Computed properties of Ag4CuNCl2 (Immm)

This crystal was derived from Li4CuNCl2 (Immm; itself a constructed crystal) by replacing Li by Ag.

r2SCAN: meta-GGA DFT (our DFT code), gave the structure
HSE06: hybrid DFT (VASP), at the r2SCAN geometry
PBEsol: plane-wave DFT (our DFT code), relaxed for itself
PET-OMat-S: machine-learned potential, relaxed for itself

Computing times, on virtual CPUs of a shared AMD EPYC server
Method | k-points | One run
r2SCAN (our DFT code) | 10×10×10 | 3 min on 1 CPU
PBEsol (our DFT code) | 10×10×10 | 1.7 min on 1 CPU
r2SCAN+SOC (our DFT code) | 10×10×10 | 3.6 min on 8 CPUs
HSE12s (our DFT code) | 4×4×4 | 61 s on 2 CPUs
HSE06 (VASP) | 4×4×4 | not given
PET-OMat-S | n/a | under 1 s on 1 CPU
One run is the wall time to compute the 8-atom cell from scratch, at fixed geometry with those k-points, plus any analysis of its bands, orbitals and charges, which differs between methods. Semilocal runs correct the energies, forces and stresses of HSE12s (our DFT code) and HSE06 (VASP) for a coarse k-mesh, and a single run's time leaves them out.

A machine-learned potential finds that this structure, once disturbed, distorts and gains at least 24 meV per atom. The HSE06 k-mesh is coarse, which can put its gap about 0.05 eV off. The density of states is a broadened average over interpolated bands, and can be 20% or more from the value at the Fermi level itself.

data_Ag4CuNCl2
_symmetry_space_group_name_H-M 'Immm'
_symmetry_Int_Tables_number 71
_cell_length_a 3.629
_cell_length_b 6.248
_cell_length_c 13.926
_cell_angle_alpha 90
_cell_angle_beta 90
_cell_angle_gamma 90
loop_
_atom_site_label
_atom_site_fract_x
_atom_site_fract_y
_atom_site_fract_z
Ag1 0 0.2403 0.3904
N1 0.5 0 0
Cl1 0 0.5 0.2045
Cu1 0 0 0

Band gap (eV): r2SCAN gives 0.12, HSE06 gives 1.08, PBEsol gives 0.00
Formation energy (eV/atom): r2SCAN gives −0.020, PBEsol gives 0.102, PET-OMat-S gives 0.002
Volume per atom (Å³): r2SCAN gives 19.73, PBEsol gives 18.94, PET-OMat-S gives 20.42
Density of states at E_F (states/eV per atom): PBEsol gives 0.14
Highest phonon at Γ (cm⁻¹): r2SCAN gives 803, PBEsol gives 810, PET-OMat-S gives 743

At 0 K, r2SCAN finds it unstable, with imaginary vibration at the zone centre (down to 48i cm⁻¹).